Relaxed surfaces of Ag3SnTe3 (R-3)

Miller indices refer to the conventional cell with roughly a = 7.5 Å, c = 22.6 Å. A slab's termination, or an adsorbate's site, needn't be the most stable one. Unless it was free, the lattice is the bulk crystal's, which may come from another functional.

A (0001) slab (12 Ag, 4 Sn and 12 Te atoms), relaxed in r2SCAN:
28
Lattice="7.6714 0 0 -3.8357 6.6436 0 0 0 29.6192" pbc="T T F"
Sn 0 0 7.701
Te 5.014 0.001 8.92
Te 1.329 2.301 8.92
Te -2.508 4.342 8.92
Ag 2.314 0 10.231
Ag -1.157 2.004 10.231
Ag 2.679 4.639 10.231
Ag 1.362 2.362 11.706
Ag -2.471 4.283 11.706
Ag 1.109 6.642 11.706
Te 2.537 0.001 13.122
Te 6.402 2.197 13.122
Te 2.568 4.446 13.122
Sn 3.836 2.215 14.813
Sn 0 4.429 14.806
Te 1.268 2.198 16.497
Te -2.566 4.447 16.497
Te 1.299 6.643 16.497
Ag 2.727 0.001 17.914
Ag 6.307 2.361 17.914
Ag 2.474 4.282 17.914
Ag 5.357 0 19.388
Ag 1.157 2.004 19.388
Ag -2.678 4.64 19.388
Te 2.657 -0.001 20.699
Te -1.328 2.302 20.699
Te 2.507 4.343 20.699
Sn 0 0 21.918

A (2-1-16) slab (24 Ag, 8 Sn and 24 Te atoms), relaxed in r2SCAN with the first 14 atoms held:
56
Lattice="11.6805 0 0 -5.0383 12.2949 0 0 0 24.9489" pbc="T T F"
Ag -0.596 4.674 12.148
Ag 1.228 0.334 12.19
Te 10.338 1.863 12.345
Te 8.58 5.956 12.27
Ag -2.064 8.764 12.339
Te 6.961 9.966 12.292
Sn 7.522 3.083 12.604
Sn 4.158 11.277 12.61
Te 6.38 0.201 12.869
Te 4.72 4.394 12.921
Ag 2.064 5.595 12.875
Te 3.101 8.404 12.944
Ag 3.81 1.73 13.023
Ag 0.596 9.686 13.065
Te -2.041 6.369 7.101
Te -0.577 1.941 7.177
Sn 2.17 0.989 7.302
Te -3.671 10.375 7.303
Sn -0.957 9.088 7.356
Ag -0.477 4.425 8.361
Te 5.424 6.89 9.048
Ag 8.139 7.849 8.967
Ag 8.347 5.021 9.152
Ag 11.617 0.089 9.333
Ag 6.053 9.632 9.305
Ag 9.723 2.155 9.621
Te 6.988 2.751 9.619
Te 3.844 11.207 9.601
Sn 4.409 4.225 10.017
Sn 3.031 8.336 9.973
Te 3.07 1.212 10.143
Te 1.432 5.444 10.148
Ag -1.171 6.76 10.234
Te -0.299 9.446 10.213
Ag -2.882 10.652 10.151
Ag 0.732 2.694 10.477
Te 1.978 0.804 14.917
Te 0.328 4.841 14.927
Ag 2.992 3.68 15.112
Sn -2.358 6.248 15.055
Ag 1.449 7.4 15.113
Te -1.235 9.084 15.059
Sn -4.013 10.256 15.078
Ag -0.432 12.099 15.113
Ag 7.329 0.61 15.567
Te 8.068 3.357 15.599
Te 4.765 11.494 15.597
Ag 4.064 8.808 15.755
Ag 5.742 4.767 15.878
Te 6.592 7.476 15.917
Ag 5.797 2.31 17.109
Ag 2.501 10.634 17.103
Ag 4.262 6.56 17.331
Te 3.724 3.948 17.745
Te 2.049 8.039 17.716
Te 0.343 12.054 17.784
